Relaxed structures: Fm-3m Co2MnSi(211) on C2/c Y2SiO5(11-1)

2 cells of Co2MnSi(211) on 1 of Y2SiO5(11-1), with [01-1] along [1-10]; the film is strained by +1.0% and −1.3% in the plane and +0.1% along its normal. The learned potential PET-MAD placed the film on the substrate, for up to three pairs of terminations. DFT then relaxed up to 6 Å on each side of the interface, with the rest of the substrate held and the rest of the film rigid, and the same atoms of each slab alone.

The strained slab of Fm-3m Co2MnSi(211) alone (44 Co, 22 Mn and 22 Si atoms), relaxed in r2SCAN+rVV10:
88
Lattice="7.9476 0 0 -0.1044 9.5448 0 0 0 25.6" pbc="T T F"
Co 0.865 1.627 7.111
Co 4.839 1.627 7.111
Co 0.832 6.261 7.149
Co 4.806 6.261 7.149
Mn 0.791 8.726 7.061
Mn 4.765 8.726 7.061
Si 0.842 3.947 7.311
Si 4.816 3.947 7.311
Co 2.879 0.012 8.214
Co 6.853 0.012 8.214
Mn 2.849 2.417 8.205
Mn 6.823 2.417 8.205
Co 2.825 4.849 8.178
Co 6.799 4.849 8.178
Si 2.803 7.181 8.255
Si 6.776 7.181 8.255
Si 0.885 0.808 9.37
Si 4.859 0.808 9.37
Co 0.861 3.181 9.446
Co 4.834 3.181 9.446
Mn 0.834 5.583 9.407
Mn 4.808 5.583 9.407
Co 0.806 7.976 9.372
Co 4.78 7.976 9.372
Co 2.864 1.618 10.513
Co 6.838 1.618 10.513
Si 2.84 4.003 10.523
Si 6.813 4.003 10.523
Co 2.817 6.373 10.534
Co 6.791 6.373 10.534
Mn 2.789 8.769 10.508
Mn 6.763 8.769 10.508
Co 0.903 0.002 11.653
Co 4.877 0.002 11.653
Mn 0.873 2.386 11.684
Mn 4.847 2.386 11.684
Co 0.846 4.788 11.683
Co 4.82 4.788 11.683
Si 0.824 7.173 11.663
Si 4.797 7.173 11.663
Si 2.882 0.808 12.8
Si 6.856 0.808 12.8
Co 2.856 3.194 12.8
Co 6.83 3.194 12.8
Mn 2.83 5.58 12.8
Mn 6.803 5.58 12.8
Co 2.804 7.966 12.8
Co 6.777 7.966 12.8
Co 0.886 1.603 13.939
Co 4.86 1.603 13.939
Si 0.86 3.989 13.939
Si 4.834 3.989 13.939
Co 0.834 6.375 13.939
Co 4.808 6.375 13.939
Mn 0.808 8.762 13.939
Mn 4.782 8.762 13.939
Co 2.89 0.012 15.079
Co 6.864 0.012 15.079
Mn 2.865 2.398 15.079
Mn 6.838 2.398 15.079
Co 2.838 4.785 15.079
Co 6.812 4.785 15.079
Si 2.812 7.171 15.079
Si 6.786 7.171 15.079
Si 0.895 0.808 16.218
Si 4.869 0.808 16.218
Co 0.869 3.194 16.218
Co 4.843 3.194 16.218
Mn 0.843 5.58 16.218
Mn 4.817 5.58 16.218
Co 0.817 7.966 16.218
Co 4.79 7.966 16.218
Co 2.873 1.603 17.357
Co 6.847 1.603 17.357
Si 2.847 3.989 17.357
Si 6.821 3.989 17.357
Co 2.821 6.375 17.357
Co 6.795 6.375 17.357
Mn 2.795 8.762 17.357
Mn 6.769 8.762 17.357
Co 0.904 0.012 18.497
Co 4.877 0.012 18.497
Mn 0.878 2.398 18.497
Mn 4.851 2.398 18.497
Co 0.851 4.785 18.497
Co 4.825 4.785 18.497
Si 0.825 7.171 18.497
Si 4.799 7.171 18.497
